Relaxed structures from a DFT study of Mo on S's site in free-standing monolayer MoSSe (Janus 2H)

They can include metastable forms and reference structures, such as a clean host or a free molecule. Learned potentials proposed many of the starting structures, and made any amorphous part.

A slab (Mo37S35Se36, charge -1, net moment 3 μB), relaxed in HSE06:
108
Lattice="19.289 0 0 -9.6445 16.7047 0 0 0 19" pbc="T T F"
Se 3.254 1.841 7.693
Se 16.035 1.841 7.693
Se 0 1.856 7.678
Se -1.614 4.681 7.693
Se 1.614 4.682 7.693
Se 8.005 15.75 7.693
Se -8.004 15.75 7.693
Se 6.441 1.856 7.777
Se 9.644 1.856 7.794
Se 12.847 1.855 7.776
Se 4.827 4.643 7.771
Se 8.039 4.641 7.797
Se 11.249 4.641 7.796
Se 14.461 4.643 7.77
Se -3.22 7.434 7.776
Se 0 7.45 7.759
Se 3.22 7.435 7.777
Se 6.431 7.426 7.797
Se 9.644 7.424 7.804
Se 12.858 7.426 7.796
Se -4.822 10.208 7.794
Se -1.608 10.216 7.785
Se 1.609 10.217 7.785
Se 4.823 10.208 7.795
Se 8.037 10.207 7.797
Se 11.253 10.206 7.797
Se -6.423 12.982 7.777
Se -3.208 12.987 7.785
Se 0 12.992 7.789
Se 3.209 12.988 7.785
Se 6.424 12.983 7.777
Se 9.645 12.987 7.772
Se -4.8 15.764 7.759
Se -1.6 15.773 7.785
Se 1.599 15.774 7.785
Se 4.8 15.764 7.758
Mo 1.619 2.791 9.324
Mo 17.67 2.79 9.325
Mo 9.645 16.691 9.323
Mo 3.215 0.001 9.402
Mo 16.075 0 9.402
Mo 4.812 2.777 9.435
Mo 14.476 2.777 9.434
Mo -3.204 5.563 9.434
Mo -0.001 5.567 9.403
Mo 3.203 5.563 9.435
Mo -8.035 13.933 9.435
Mo 8.036 13.933 9.435
Mo 8.034 2.781 9.474
Mo 11.255 2.781 9.473
Mo 6.424 5.566 9.471
Mo 9.644 5.566 9.482
Mo 12.864 5.565 9.47
Mo -4.818 8.351 9.473
Mo -1.607 8.354 9.456
Mo 1.607 8.355 9.456
Mo 4.819 8.351 9.474
Mo 8.036 8.353 9.482
Mo 11.254 8.353 9.482
Mo -6.428 11.14 9.474
Mo -3.212 11.137 9.472
Mo 0 11.137 9.47
Mo 3.213 11.138 9.473
Mo 6.429 11.141 9.474
Mo 9.645 11.142 9.471
Mo -4.819 13.92 9.456
Mo -1.607 13.92 9.47
Mo 1.607 13.92 9.47
Mo 4.82 13.92 9.456
Mo -3.213 16.703 9.456
Mo 0 16.702 9.472
Mo 3.213 16.702 9.455
S 16.159 1.85 10.912
S 3.128 1.851 10.912
S -1.561 4.569 10.912
S 1.559 4.569 10.912
S -8.074 15.855 10.912
S 8.075 15.854 10.912
S 6.405 1.853 10.972
S 9.644 1.853 10.988
S 12.884 1.853 10.97
S 4.796 4.626 10.96
S 8.029 4.635 10.991
S 11.26 4.635 10.99
S 14.492 4.625 10.959
S -3.2 7.404 10.971
S 0 7.401 10.951
S 3.2 7.405 10.972
S 6.422 7.42 10.991
S 9.645 7.424 10.997
S 12.868 7.419 10.99
S -4.819 10.209 10.989
S -1.605 10.202 10.983
S 1.606 10.203 10.984
S 4.82 10.21 10.989
S 8.038 10.218 10.991
S 11.252 10.218 10.991
S -6.438 13.015 10.972
S -3.218 12.997 10.983
S 0 12.993 10.986
S 3.219 12.998 10.983
S 6.44 13.016 10.971
S 9.645 13.022 10.96
S -4.843 15.788 10.951
S -1.614 15.778 10.983
S 1.613 15.778 10.983
S 4.843 15.789 10.95
Mo 0.001 1.855 11.322

A slab (Mo37S35Se36, charge -2, net moment 2 μB), relaxed in r2SCAN+rVV10:
108
Lattice="19.4219 0 0 -9.7109 16.8198 0 0 0 19" pbc="T T F"
Se 1.625 4.842 7.773
Se 7.948 15.794 7.774
Se 3.289 1.839 7.944
Se 4.875 4.664 7.945
Se -0.02 7.519 7.936
Se 3.248 7.547 7.898
Se 6.49 7.472 7.939
Se 1.592 10.312 7.932
Se 4.84 10.287 7.919
Se 8.103 10.266 7.94
Se 6.417 13.036 7.899
Se 3.195 13.088 7.932
Se 9.727 13.069 7.945
Se -8.041 15.855 7.944
Se 4.807 15.88 7.936
Se 0.086 1.819 8.021
Se 6.488 1.872 7.995
Se 9.725 1.87 7.998
Se 12.97 1.869 7.983
Se 16.23 1.859 7.956
Se -1.588 4.638 7.955
Se 14.605 4.65 8
Se 8.118 4.661 7.978
Se 11.361 4.66 7.996
Se -3.227 7.456 7.983
Se 9.739 7.459 7.974
Se 12.974 7.454 7.996
Se -4.85 10.266 7.998
Se -1.638 10.294 7.972
Se 11.351 10.261 7.978
Se -6.47 13.068 7.995
Se -3.251 13.087 8
Se -0.029 13.099 7.971
Se -4.849 15.881 8.003
Se -1.63 15.894 8
Se 1.596 15.894 7.972
Mo 1.753 3.063 9.521
Mo 9.553 16.573 9.521
Mo -1.55 2.764 9.649
Mo 0.041 5.642 9.6
Mo 6.484 5.616 9.638
Mo 3.236 5.697 9.577
Mo 1.623 8.448 9.611
Mo 4.857 8.435 9.612
Mo 8.1 8.406 9.638
Mo 3.221 11.222 9.62
Mo 6.453 11.199 9.612
Mo 9.708 11.2 9.638
Mo 4.824 13.993 9.611
Mo 8.013 13.971 9.578
Mo 6.464 16.766 9.601
Mo 6.476 0.004 9.696
Mo 4.862 2.808 9.661
Mo 8.105 2.806 9.683
Mo 11.354 2.794 9.684
Mo 14.609 2.769 9.668
Mo -3.186 5.587 9.668
Mo 9.73 5.6 9.672
Mo 12.979 5.588 9.686
Mo -4.835 8.392 9.684
Mo -1.617 8.426 9.657
Mo 11.344 8.396 9.672
Mo -3.235 11.214 9.683
Mo -0.009 11.227 9.651
Mo 12.952 11.201 9.683
Mo -4.858 14.013 9.696
Mo -1.625 14.02 9.683
Mo 1.602 14.017 9.651
Mo 11.329 14.008 9.661
Mo -6.441 16.8 9.702
Mo 0 16.818 9.683
Mo 3.224 16.81 9.658
Mo 0.641 1.498 11.021
S 4.832 4.719 11.129
S 1.651 4.78 11.14
S 0.022 7.494 11.143
S 3.241 7.522 11.134
S 6.466 7.489 11.148
S 4.842 10.286 11.141
S 8.077 10.278 11.148
S 6.435 13.054 11.134
S 9.658 13.079 11.129
S 8.015 15.802 11.141
S 4.85 15.856 11.143
S 12.984 1.847 11.195
S 16.287 1.804 11.163
S 3.167 1.907 11.194
S 6.47 1.887 11.202
S 9.725 1.868 11.205
S -1.511 4.616 11.163
S 14.623 4.639 11.192
S 8.09 4.686 11.185
S 11.35 4.664 11.203
S -3.2 7.455 11.195
S 9.709 7.476 11.182
S 12.965 7.461 11.203
S -4.848 10.266 11.205
S -1.607 10.283 11.19
S 1.62 10.291 11.156
S 11.315 10.274 11.185
S -6.492 13.076 11.202
S -3.237 13.078 11.212
S 0.001 13.081 11.188
S 3.227 13.074 11.156
S -8.161 15.927 11.194
S -4.842 15.877 11.227
S -1.615 15.887 11.212
S 1.62 15.873 11.19

A slab (Mo37S35Se36, charge -2), relaxed in r2SCAN+rVV10:
108
Lattice="19.4219 0 0 -9.7109 16.8198 0 0 0 19" pbc="T T F"
Se 1.632 4.853 7.752
Se 7.94 15.782 7.75
Se 3.289 1.829 7.937
Se 16.23 1.86 7.946
Se -1.588 4.637 7.947
Se 4.885 4.665 7.93
Se -0.02 7.52 7.927
Se 3.252 7.549 7.888
Se 6.495 7.474 7.927
Se 1.589 10.314 7.922
Se 4.839 10.288 7.906
Se 8.104 10.262 7.927
Se 6.417 13.032 7.887
Se 3.191 13.089 7.922
Se 9.732 13.061 7.93
Se -8.033 15.863 7.938
Se 4.806 15.88 7.926
Se 0.08 1.823 8.004
Se 6.485 1.875 7.99
Se 9.723 1.87 7.991
Se 12.97 1.868 7.977
Se 14.607 4.649 7.993
Se 8.122 4.662 7.969
Se 11.364 4.659 7.988
Se -3.225 7.457 7.977
Se 9.743 7.457 7.963
Se 12.976 7.452 7.989
Se -4.85 10.268 7.992
Se -1.641 10.298 7.967
Se 11.353 10.259 7.969
Se -6.475 13.071 7.99
Se -3.258 13.095 7.998
Se -0.034 13.102 7.965
Se -4.864 15.89 8.021
Se -1.64 15.897 7.998
Se 1.59 15.895 7.967
Mo 1.76 3.069 9.498
Mo 9.548 16.566 9.498
Mo -1.555 2.767 9.648
Mo 4.855 2.815 9.65
Mo 0.046 5.64 9.588
Mo 6.487 5.619 9.627
Mo 3.253 5.696 9.564
Mo 1.625 8.449 9.6
Mo 4.861 8.437 9.6
Mo 8.104 8.404 9.627
Mo -0.011 11.228 9.645
Mo 3.221 11.222 9.609
Mo 6.454 11.195 9.6
Mo 9.707 11.196 9.627
Mo 1.6 14.018 9.645
Mo 4.825 13.991 9.6
Mo 8.023 13.958 9.564
Mo 11.318 14.012 9.649
Mo 6.467 16.762 9.588
Mo 3.236 0.003 9.733
Mo 6.471 0.015 9.697
Mo 9.705 0 9.678
Mo 8.104 2.809 9.676
Mo 11.354 2.793 9.678
Mo 14.608 2.767 9.662
Mo -3.185 5.588 9.663
Mo 9.732 5.601 9.664
Mo 12.982 5.587 9.68
Mo -4.835 8.394 9.678
Mo -1.616 8.428 9.65
Mo 11.345 8.395 9.664
Mo -3.24 11.218 9.678
Mo 12.948 11.2 9.676
Mo -4.871 14.012 9.697
Mo -1.629 14.022 9.682
Mo 3.222 16.808 9.65
Mo 0.704 1.459 10.888
S 4.838 4.723 11.123
S 1.664 4.784 11.117
S 0.026 7.492 11.132
S 3.246 7.522 11.12
S 6.469 7.491 11.138
S 1.621 10.291 11.147
S 4.843 10.286 11.13
S 8.077 10.276 11.138
S 3.227 13.073 11.147
S 6.438 13.05 11.12
S 9.659 13.072 11.123
S 8.017 15.79 11.118
S 4.854 15.854 11.132
S 12.984 1.844 11.189
S 16.29 1.799 11.155
S 3.165 1.889 11.248
S 6.465 1.902 11.201
S 9.723 1.87 11.199
S -1.506 4.616 11.156
S 14.625 4.638 11.186
S 8.092 4.691 11.177
S 11.352 4.664 11.197
S -3.198 7.457 11.189
S 9.711 7.475 11.175
S 12.966 7.46 11.197
S -4.851 10.268 11.199
S -1.609 10.285 11.183
S 11.313 10.27 11.177
S -6.508 13.075 11.201
S -3.243 13.08 11.21
S 0 13.082 11.184
S -8.145 15.941 11.25
S -4.844 15.879 11.22
S -1.62 15.892 11.21
S 1.618 15.873 11.183

A slab (Mo37S35Se36, charge -2, net moment 2 μB), relaxed in HSE06:
108
Lattice="19.289 0 0 -9.6445 16.7047 0 0 0 19" pbc="T T F"
Se 3.255 1.841 7.7
Se 16.035 1.841 7.702
Se 0 1.856 7.682
Se -1.613 4.681 7.704
Se 1.614 4.682 7.702
Se -8.003 15.75 7.703
Se 8.004 15.75 7.703
Se 6.441 1.855 7.794
Se 9.645 1.857 7.815
Se 12.849 1.855 7.795
Se 4.827 4.643 7.788
Se 8.04 4.641 7.816
Se 11.25 4.64 7.816
Se 14.462 4.643 7.788
Se -3.22 7.434 7.794
Se 0 7.45 7.776
Se 3.221 7.434 7.794
Se 6.432 7.425 7.817
Se 9.645 7.424 7.825
Se 12.858 7.425 7.818
Se -4.822 10.207 7.815
Se -1.609 10.215 7.806
Se 1.609 10.216 7.805
Se 4.823 10.207 7.815
Se 8.037 10.207 7.817
Se 11.253 10.207 7.817
Se -6.424 12.982 7.794
Se -3.208 12.987 7.806
Se 0 12.992 7.811
Se 3.209 12.987 7.806
Se 6.424 12.982 7.795
Se 9.645 12.986 7.785
Se -4.799 15.763 7.774
Se -1.599 15.774 7.805
Se 1.6 15.774 7.805
Se 4.8 15.763 7.774
Mo 1.619 2.788 9.329
Mo 17.672 2.787 9.332
Mo 9.644 16.695 9.328
Mo 3.213 0.005 9.411
Mo 16.077 0.005 9.412
Mo 4.807 2.773 9.446
Mo 14.483 2.775 9.447
Mo -3.199 5.56 9.449
Mo 0.002 5.562 9.412
Mo 3.198 5.56 9.448
Mo -8.038 13.935 9.448
Mo 8.039 13.935 9.447
Mo 9.645 -0.001 9.489
Mo 8.032 2.782 9.491
Mo 11.257 2.782 9.492
Mo 6.425 5.563 9.488
Mo 9.645 5.565 9.498
Mo 12.866 5.562 9.488
Mo -4.816 8.348 9.49
Mo 4.818 8.348 9.49
Mo -1.608 8.35 9.473
Mo 1.609 8.351 9.473
Mo 8.036 8.354 9.501
Mo 11.254 8.353 9.502
Mo -6.428 11.142 9.492
Mo -3.213 11.137 9.492
Mo 0 11.135 9.487
Mo 3.214 11.137 9.491
Mo 6.429 11.142 9.492
Mo 9.644 11.147 9.485
Mo -4.823 13.921 9.47
Mo -1.608 13.921 9.489
Mo 1.608 13.921 9.49
Mo 4.823 13.923 9.471
Mo -3.216 16.702 9.472
Mo 3.218 16.702 9.472
S 3.124 1.85 10.922
S 16.165 1.85 10.922
S -1.554 4.562 10.921
S 1.556 4.562 10.921
S -8.078 15.861 10.918
S 8.079 15.86 10.919
S 6.4 1.854 10.983
S 9.644 1.853 11.003
S 12.89 1.853 10.984
S 4.792 4.621 10.97
S 8.03 4.636 11.006
S 11.26 4.636 11.006
S 14.497 4.621 10.971
S -3.2 7.401 10.986
S 0 7.394 10.962
S 3.201 7.4 10.985
S 6.42 7.419 11.005
S 9.644 7.422 11.012
S 12.87 7.418 11.005
S -4.82 10.207 11.003
S -1.604 10.2 10.998
S 1.605 10.201 10.998
S 4.82 10.206 11.003
S 8.04 10.221 11.005
S 11.25 10.222 11.005
S -6.441 13.019 10.984
S -3.223 13 10.997
S 0 12.99 11.001
S 3.224 12.999 10.997
S 6.442 13.02 10.984
S 9.644 13.025 10.972
S -4.848 15.79 10.962
S -1.613 15.78 10.997
S 1.615 15.781 10.997
S 4.848 15.79 10.963
Mo 0.005 1.852 11.318

A slab (Mo37S35Se36, charge +2, net moment 2 μB), relaxed in HSE06:
108
Lattice="19.289 0 0 -9.6445 16.7047 0 0 0 19" pbc="T T F"
Se 3.265 1.846 7.72
Se 0 1.855 7.671
Se 1.606 4.692 7.699
Se -8.006 15.739 7.722
Se 7.991 15.752 7.7
Se 6.432 1.877 7.808
Se 9.647 1.866 7.812
Se 12.863 1.868 7.804
Se 16.08 1.876 7.758
Se -1.622 4.625 7.759
Se 4.834 4.642 7.792
Se 8.043 4.644 7.814
Se 11.254 4.644 7.816
Se 14.464 4.642 7.806
Se -3.223 7.415 7.804
Se -0.01 7.441 7.781
Se 3.223 7.431 7.792
Se 6.436 7.425 7.808
Se 9.648 7.422 7.817
Se 12.857 7.421 7.817
Se -4.83 10.202 7.814
Se -1.618 10.21 7.8
Se 1.605 10.213 7.792
Se 4.825 10.207 7.802
Se 8.04 10.203 7.809
Se 11.252 10.202 7.816
Se -6.448 12.981 7.81
Se -3.221 12.987 7.802
Se -0.006 12.995 7.798
Se 3.209 12.991 7.792
Se 6.428 12.982 7.792
Se 9.649 12.981 7.794
Se -4.799 15.763 7.776
Se -1.605 15.784 7.801
Se 1.601 15.784 7.799
Se 4.802 15.776 7.781
Mo 1.618 2.783 9.325
Mo -9.641 16.698 9.328
Mo 3.214 0.001 9.426
Mo 16.097 0.009 9.432
Mo -1.551 2.75 9.413
Mo 0.003 5.543 9.432
Mo 6.418 0.008 9.479
Mo 9.642 0.006 9.489
Mo 12.862 0.007 9.479
Mo 4.799 2.8 9.476
Mo 8.036 2.79 9.5
Mo 11.259 2.788 9.497
Mo 14.49 2.784 9.483
Mo -3.203 5.547 9.483
Mo 3.205 5.548 9.456
Mo 6.427 5.568 9.494
Mo 9.646 5.569 9.503
Mo 12.864 5.565 9.501
Mo -1.612 8.346 9.479
Mo 1.605 8.348 9.469
Mo 4.822 8.348 9.487
Mo 14.467 8.344 9.498
Mo 8.039 8.351 9.498
Mo 11.252 8.351 9.504
Mo -3.222 11.135 9.49
Mo -0.004 11.135 9.48
Mo 3.214 11.137 9.48
Mo 6.433 11.139 9.487
Mo 9.643 11.139 9.495
Mo 12.853 11.135 9.501
Mo -4.835 13.927 9.48
Mo -1.615 13.925 9.483
Mo 1.606 13.924 9.479
Mo 4.825 13.924 9.469
Mo 8.049 13.939 9.457
Mo 11.226 13.934 9.479
S 1.558 4.565 10.936
S 8.075 15.856 10.937
S 3.103 1.81 11.017
S 16.161 1.845 10.951
S 6.407 1.866 10.994
S 9.648 1.858 11.012
S 12.88 1.855 11.002
S -1.555 4.569 10.951
S 4.804 4.646 10.992
S 8.034 4.644 11.018
S 11.257 4.639 11.019
S 14.482 4.631 11.007
S -3.204 7.406 11.003
S -0.001 7.396 10.969
S 3.203 7.402 10.985
S 6.425 7.426 11.01
S 9.643 7.425 11.02
S 12.863 7.42 11.019
S -4.822 10.205 11.013
S -1.608 10.203 10.998
S 1.605 10.202 10.992
S 4.819 10.21 11
S 8.033 10.211 11.01
S 11.247 10.209 11.019
S -6.449 13.008 10.996
S -3.225 12.998 10.999
S -0.003 12.994 10.995
S 3.219 12.997 10.992
S 6.442 13.014 10.985
S 9.63 13.006 10.994
S -4.84 15.788 10.978
S -1.617 15.783 10.998
S 1.612 15.779 10.998
S 4.845 15.791 10.969
S -8.055 15.902 11.019
Mo 0.695 1.462 11.329

A slab (Mo37S35Se36, charge +1, net moment 1 μB), relaxed in HSE06:
108
Lattice="19.289 0 0 -9.6445 16.7047 0 0 0 19" pbc="T T F"
Se -0.002 1.856 7.69
Se 3.276 1.841 7.77
Se 1.594 4.715 7.769
Se -7.995 15.728 7.769
Se 7.964 15.748 7.769
Se 6.434 1.874 7.904
Se 9.646 1.867 7.922
Se 12.862 1.87 7.912
Se 16.083 1.874 7.86
Se -1.62 4.62 7.86
Se 4.829 4.645 7.882
Se 8.04 4.644 7.92
Se 11.251 4.644 7.928
Se 14.46 4.642 7.912
Se -3.226 7.412 7.912
Se 3.215 7.438 7.887
Se 6.43 7.426 7.912
Se 9.645 7.423 7.926
Se 12.854 7.42 7.928
Se -0.018 7.452 7.874
Se -4.832 10.199 7.922
Se -1.622 10.213 7.907
Se 1.599 10.218 7.898
Se 4.818 10.209 7.905
Se 8.034 10.204 7.912
Se 11.249 10.201 7.92
Se -6.444 12.977 7.904
Se -3.22 12.984 7.905
Se -0.01 12.997 7.906
Se 3.2 12.993 7.898
Se 6.417 12.983 7.887
Se 9.642 12.983 7.882
Se -4.791 15.757 7.864
Se -1.604 15.783 7.905
Se 1.594 15.785 7.907
Se 4.787 15.776 7.874
Mo 0.013 0.004 9.351
Mo 1.608 2.769 9.351
Mo 3.201 0.006 9.486
Mo 16.074 0.016 9.517
Mo -1.506 2.723 9.507
Mo 3.197 5.55 9.537
Mo -0.015 5.558 9.517
Mo 8.043 13.943 9.538
Mo 6.416 0.008 9.573
Mo 9.637 0.006 9.597
Mo 12.857 0.006 9.582
Mo 4.782 2.792 9.554
Mo 8.028 2.79 9.603
Mo 11.257 2.788 9.606
Mo 14.496 2.787 9.583
Mo 16.085 5.539 9.583
Mo 6.418 5.566 9.592
Mo 9.64 5.57 9.611
Mo 12.862 5.565 9.61
Mo -1.615 8.349 9.582
Mo 1.598 8.349 9.567
Mo 4.814 8.35 9.587
Mo 14.465 8.343 9.606
Mo 8.033 8.353 9.602
Mo 11.247 8.353 9.611
Mo -3.225 11.137 9.597
Mo -0.009 11.138 9.587
Mo 3.208 11.139 9.584
Mo 6.426 11.143 9.587
Mo 9.639 11.145 9.592
Mo 12.848 11.139 9.603
Mo -4.838 13.926 9.573
Mo -1.62 13.926 9.588
Mo 1.6 13.925 9.587
Mo 4.819 13.928 9.568
Mo 11.224 13.949 9.554
S 1.539 4.539 10.987
S 8.089 15.885 10.987
S 3.054 1.818 11.058
S 16.176 1.84 11.053
S 6.385 1.865 11.088
S 9.64 1.859 11.117
S 12.887 1.855 11.105
S -1.543 4.557 11.053
S 4.783 4.636 11.077
S 8.021 4.643 11.12
S 11.253 4.639 11.127
S 14.488 4.626 11.112
S -3.202 7.398 11.105
S -0.004 7.395 11.067
S 3.193 7.394 11.078
S 6.415 7.423 11.109
S 9.636 7.427 11.126
S 12.86 7.421 11.127
S -4.828 10.208 11.117
S -1.612 10.203 11.104
S 1.601 10.201 11.095
S 4.815 10.211 11.101
S 8.03 10.219 11.109
S 11.24 10.219 11.12
S -6.461 13.024 11.088
S -3.234 13.003 11.102
S -0.009 12.996 11.102
S 3.217 13 11.095
S 6.443 13.024 11.078
S 9.628 13.026 11.077
S -4.862 15.798 11.055
S -1.627 15.785 11.102
S 1.608 15.781 11.104
S 4.844 15.792 11.067
S -8.085 15.931 11.057
Mo 0.544 1.539 11.31

A slab (Mo37S35Se36, charge +1, net moment 1 μB), relaxed in HSE06:
108
Lattice="19.289 0 0 -9.6445 16.7047 0 0 0 19" pbc="T T F"
Se 0.006 1.853 7.691
Se 3.284 1.838 7.768
Se 1.602 4.712 7.767
Se -7.987 15.725 7.768
Se 7.972 15.745 7.767
Se 6.442 1.871 7.902
Se 9.654 1.864 7.92
Se 12.871 1.867 7.911
Se 16.092 1.872 7.86
Se -1.612 4.617 7.86
Se 4.836 4.642 7.88
Se 8.048 4.641 7.918
Se 11.259 4.641 7.926
Se 14.469 4.639 7.911
Se -3.218 7.409 7.911
Se -0.011 7.449 7.873
Se 3.223 7.435 7.885
Se 6.438 7.423 7.91
Se 9.653 7.42 7.924
Se 12.862 7.417 7.926
Se -4.825 10.197 7.92
Se -1.615 10.21 7.905
Se 1.606 10.215 7.896
Se 4.826 10.206 7.903
Se 8.042 10.201 7.909
Se 11.256 10.198 7.918
Se -6.437 12.974 7.902
Se -3.212 12.981 7.903
Se -0.002 12.994 7.904
Se 3.208 12.99 7.896
Se 6.424 12.98 7.885
Se 9.65 12.98 7.88
Se -4.783 15.754 7.862
Se -1.596 15.78 7.903
Se 1.602 15.782 7.905
Se 4.796 15.774 7.873
Mo 0.021 0 9.351
Mo 1.618 2.766 9.35
Mo 3.209 0.003 9.484
Mo 16.083 0.012 9.517
Mo -1.498 2.721 9.507
Mo 3.204 5.547 9.536
Mo -0.007 5.555 9.516
Mo 8.05 13.94 9.535
Mo 6.423 0.005 9.572
Mo 9.645 0.003 9.595
Mo 12.865 0.003 9.581
Mo 4.79 2.789 9.552
Mo 8.036 2.787 9.601
Mo 11.265 2.785 9.605
Mo 14.504 2.783 9.582
Mo -3.196 5.536 9.582
Mo 6.426 5.563 9.59
Mo 9.648 5.567 9.609
Mo 12.87 5.562 9.608
Mo -4.816 8.34 9.604
Mo -1.607 8.346 9.581
Mo 1.606 8.346 9.566
Mo 4.822 8.347 9.585
Mo 11.255 8.35 9.609
Mo 8.04 8.35 9.599
Mo -3.217 11.134 9.595
Mo -0.002 11.135 9.585
Mo 3.216 11.136 9.583
Mo 6.434 11.14 9.585
Mo 9.647 11.142 9.589
Mo 12.856 11.136 9.601
Mo -4.83 13.923 9.572
Mo -1.612 13.923 9.587
Mo 1.608 13.923 9.585
Mo 4.827 13.925 9.566
Mo 11.231 13.946 9.553
S 1.547 4.536 10.986
S 8.097 15.88 10.986
S 3.064 1.814 11.056
S 16.185 1.837 11.053
S 6.393 1.862 11.086
S 9.648 1.856 11.115
S 12.895 1.852 11.104
S -1.536 4.555 11.053
S 4.791 4.633 11.075
S 8.029 4.64 11.118
S 11.261 4.636 11.125
S 14.495 4.624 11.111
S -3.194 7.396 11.104
S 0.004 7.392 11.066
S 3.201 7.391 11.076
S 6.423 7.42 11.107
S 9.644 7.425 11.124
S 12.867 7.419 11.125
S -4.821 10.205 11.115
S -1.605 10.201 11.103
S 1.608 10.198 11.094
S 4.823 10.208 11.099
S 8.037 10.216 11.107
S 11.248 10.215 11.118
S -6.453 13.021 11.086
S -3.226 13 11.1
S -0.001 12.993 11.101
S 3.225 12.997 11.094
S 6.451 13.021 11.076
S 9.635 13.023 11.075
S -4.854 15.795 11.054
S -1.62 15.783 11.1
S 1.616 15.778 11.103
S 4.852 15.789 11.066
S -8.077 15.929 11.057
Mo 0.555 1.537 11.309

A slab (Mo37S35Se36, net moment 2 μB), relaxed in HSE06:
108
Lattice="19.289 0 0 -9.6445 16.7047 0 0 0 19" pbc="T T F"
Se -0.003 1.847 7.675
Se 1.614 4.692 7.75
Se 3.268 1.825 7.752
Se 16.056 1.842 7.788
Se -1.618 4.672 7.767
Se 0.003 7.46 7.823
Se -8.009 15.74 7.767
Se -4.784 15.751 7.825
Se 4.812 15.764 7.848
Se 8.022 15.756 7.786
Se 6.442 1.858 7.865
Se 9.651 1.856 7.885
Se 12.862 1.856 7.871
Se 4.828 4.635 7.858
Se 8.04 4.636 7.888
Se 11.251 4.635 7.886
Se 14.46 4.636 7.855
Se -3.222 7.427 7.851
Se 3.229 7.424 7.862
Se 6.434 7.417 7.886
Se 9.644 7.416 7.891
Se 12.856 7.418 7.878
Se -4.821 10.201 7.868
Se -1.604 10.216 7.857
Se 1.62 10.215 7.864
Se 4.832 10.203 7.882
Se 8.039 10.198 7.884
Se 11.252 10.197 7.877
Se -6.424 12.974 7.85
Se -3.2 12.981 7.857
Se 0.011 12.992 7.867
Se 3.222 12.987 7.872
Se 6.437 12.983 7.869
Se 9.645 12.977 7.853
Se -1.59 15.774 7.865
Se 1.612 15.775 7.873
Mo 1.585 2.765 9.344
Mo 0.026 0.034 9.397
Mo -1.556 2.778 9.398
Mo 16.094 0.003 9.491
Mo 4.796 2.77 9.52
Mo 14.499 2.78 9.527
Mo 3.197 5.544 9.518
Mo -3.202 5.554 9.513
Mo -0.008 5.569 9.46
Mo 1.609 8.348 9.532
Mo -1.604 8.351 9.526
Mo -6.427 11.134 9.55
Mo -3.21 11.132 9.545
Mo 0.006 11.133 9.546
Mo -8.037 13.927 9.512
Mo -4.816 13.913 9.527
Mo -1.601 13.916 9.546
Mo 4.833 13.921 9.546
Mo 8.055 13.937 9.525
Mo -6.429 16.686 9.462
Mo -3.213 16.698 9.534
Mo 3.227 16.703 9.547
Mo 8.034 2.778 9.565
Mo 11.263 2.78 9.566
Mo 6.422 5.556 9.563
Mo 9.646 5.561 9.573
Mo 12.868 5.561 9.557
Mo -4.816 8.345 9.55
Mo 4.822 8.343 9.562
Mo 8.038 8.346 9.572
Mo 11.255 8.347 9.566
Mo 3.221 11.133 9.557
Mo 6.438 11.137 9.563
Mo 9.649 11.136 9.556
Mo 1.616 13.918 9.554
Mo 0.007 16.701 9.559
S 3.084 1.817 10.975
S 16.198 1.849 10.996
S 1.518 4.54 10.972
S -1.547 4.573 10.983
S 4.787 4.614 11.048
S 14.5 4.627 11.048
S -3.195 7.401 11.045
S -0.002 7.396 11.019
S -6.435 13.009 11.045
S 9.656 13.016 11.047
S -8.062 15.85 10.983
S -4.843 15.778 11.02
S 4.858 15.789 11.04
S 8.099 15.871 10.994
S 6.397 1.845 11.054
S 9.649 1.849 11.078
S 12.899 1.854 11.062
S 8.029 4.63 11.083
S 11.265 4.634 11.082
S 3.196 7.392 11.052
S 6.423 7.412 11.082
S 9.649 7.42 11.087
S 12.873 7.417 11.074
S -4.815 10.205 11.064
S -1.602 10.197 11.055
S 1.608 10.196 11.061
S 4.825 10.205 11.076
S 8.044 10.212 11.08
S 11.258 10.212 11.074
S -3.216 12.991 11.056
S 0.004 12.987 11.064
S 3.227 12.994 11.068
S 6.454 13.016 11.06
S -1.612 15.772 11.063
S 1.622 15.775 11.069
Mo 0.164 1.947 11.325
